Relaxed structures: Ga(010) on YF3(010) (β-YF3 structure)

The metal film is strained to fit the substrate, and the learned potential PET-MAD placed it. DFT then relaxed the substrate's upper half and the film's two nearest planes, with the rest of the film rigid.

The strained film alone (36 Ga atoms), relaxed in r2SCAN+rVV10:
36
Lattice="4.3468 0 0 0 12.7287 0 0 0 36.48" pbc="T T F"
Ga 2.013 5.958 20.931
Ga 2.591 1.126 21.032
Ga 4.207 7.32 21.005
Ga 0.491 12.186 21.138
Ga 1.825 3.537 21.93
Ga 4.178 9.749 21.912
Ga 2.988 12.189 23.246
Ga 0.814 1.172 23.314
Ga 0.702 5.735 23.331
Ga 2.877 7.171 23.311
Ga 1.939 9.715 23.273
Ga 3.887 3.428 23.404
Ga 1.526 1.295 25.764
Ga 2.961 3.417 25.764
Ga 1.526 5.538 25.764
Ga 2.961 7.66 25.764
Ga 1.526 9.781 25.764
Ga 2.961 11.903 25.764
Ga 3.7 1.295 27.189
Ga 0.787 3.417 27.189
Ga 3.7 5.538 27.189
Ga 0.787 7.66 27.189
Ga 3.7 9.781 27.189
Ga 0.787 11.903 27.189
Ga 2.961 1.295 29.546
Ga 1.526 3.417 29.546
Ga 2.961 5.538 29.546
Ga 1.526 7.66 29.546
Ga 2.961 9.781 29.546
Ga 1.526 11.903 29.546
Ga 0.787 1.295 30.971
Ga 3.7 3.417 30.971
Ga 0.787 5.538 30.971
Ga 3.7 7.66 30.971
Ga 0.787 9.781 30.971
Ga 3.7 11.903 30.971

The substrate's slab alone (48 F and 16 Y atoms), relaxed in r2SCAN+rVV10:
64
Lattice="4.3468 0 0 0 12.7287 0 0 0 36.48" pbc="T T F"
F 3.74 1.011 5.5
F 2.777 4.194 5.5
F 3.74 7.376 5.5
F 2.777 10.558 5.5
F 1.718 0.136 6.714
F 0.452 3.318 6.714
F 1.718 6.5 6.714
F 0.452 9.683 6.714
Y 2.52 2.38 6.757
Y 3.997 5.563 6.757
Y 2.52 8.745 6.757
Y 3.997 11.927 6.757
F 3.788 1.054 8.074
F 2.729 4.236 8.074
F 3.788 7.418 8.074
F 2.729 10.6 8.074
F 1.644 2.139 8.891
F 0.527 5.321 8.892
F 1.644 8.503 8.891
F 0.527 11.685 8.892
Y 0.281 0.831 10.19
F 3.969 3.042 10.198
Y 1.89 4.013 10.191
F 2.55 6.225 10.197
Y 0.281 7.196 10.19
F 3.969 9.407 10.198
Y 1.89 10.378 10.191
F 2.55 12.589 10.197
F 1.66 2.126 11.468
F 0.514 5.308 11.468
F 1.66 8.49 11.468
F 0.514 11.672 11.468
F 3.833 1.056 12.332
F 2.687 4.239 12.332
F 3.833 7.421 12.332
F 2.687 10.603 12.332
F 1.796 0.137 13.6
Y 2.455 2.349 13.607
F 0.376 3.32 13.6
Y 4.064 5.531 13.607
F 1.796 6.502 13.6
Y 2.455 8.713 13.607
F 0.376 9.684 13.6
Y 4.064 11.895 13.607
F 3.817 1.04 14.906
F 2.7 4.222 14.906
F 3.817 7.404 14.906
F 2.7 10.586 14.906
F 1.614 2.123 15.72
F 0.556 5.306 15.72
F 1.614 8.488 15.72
F 0.556 11.67 15.72
Y 0.347 0.795 17.037
Y 1.823 3.978 17.036
Y 0.347 7.16 17.037
Y 1.823 10.342 17.036
F 3.891 3.04 17.08
F 2.625 6.222 17.08
F 3.891 9.405 17.08
F 2.625 12.587 17.08
F 1.566 2.165 18.293
F 0.604 5.347 18.293
F 1.566 8.529 18.293
F 0.604 11.711 18.293

The strained film alone (36 Ga atoms), relaxed in r2SCAN+rVV10:
36
Lattice="4.3468 0 0 0 12.7287 0 0 0 36.48" pbc="T T F"
Ga 2.597 1.306 19.957
Ga 0.744 3.44 19.95
Ga 2.597 5.549 19.957
Ga 0.744 7.683 19.95
Ga 2.597 9.792 19.957
Ga 0.744 11.926 19.95
Ga 0.395 1.317 21.872
Ga 2.945 3.425 21.871
Ga 0.395 5.56 21.872
Ga 2.945 7.668 21.871
Ga 0.395 9.803 21.872
Ga 2.945 11.911 21.871
Ga 0.965 1.313 24.336
Ga 2.399 3.434 24.336
Ga 0.965 5.556 24.336
Ga 2.399 7.677 24.336
Ga 0.965 9.798 24.336
Ga 2.399 11.92 24.336
Ga 3.138 1.313 25.761
Ga 0.226 3.434 25.761
Ga 3.138 5.556 25.761
Ga 0.226 7.677 25.761
Ga 3.138 9.798 25.761
Ga 0.226 11.92 25.761
Ga 2.399 1.313 28.118
Ga 0.965 3.434 28.118
Ga 2.399 5.556 28.118
Ga 0.965 7.677 28.118
Ga 2.399 9.798 28.118
Ga 0.965 11.92 28.118
Ga 0.226 1.313 29.543
Ga 3.138 3.434 29.543
Ga 0.226 5.556 29.543
Ga 3.138 7.677 29.543
Ga 0.226 9.798 29.543
Ga 3.138 11.92 29.543
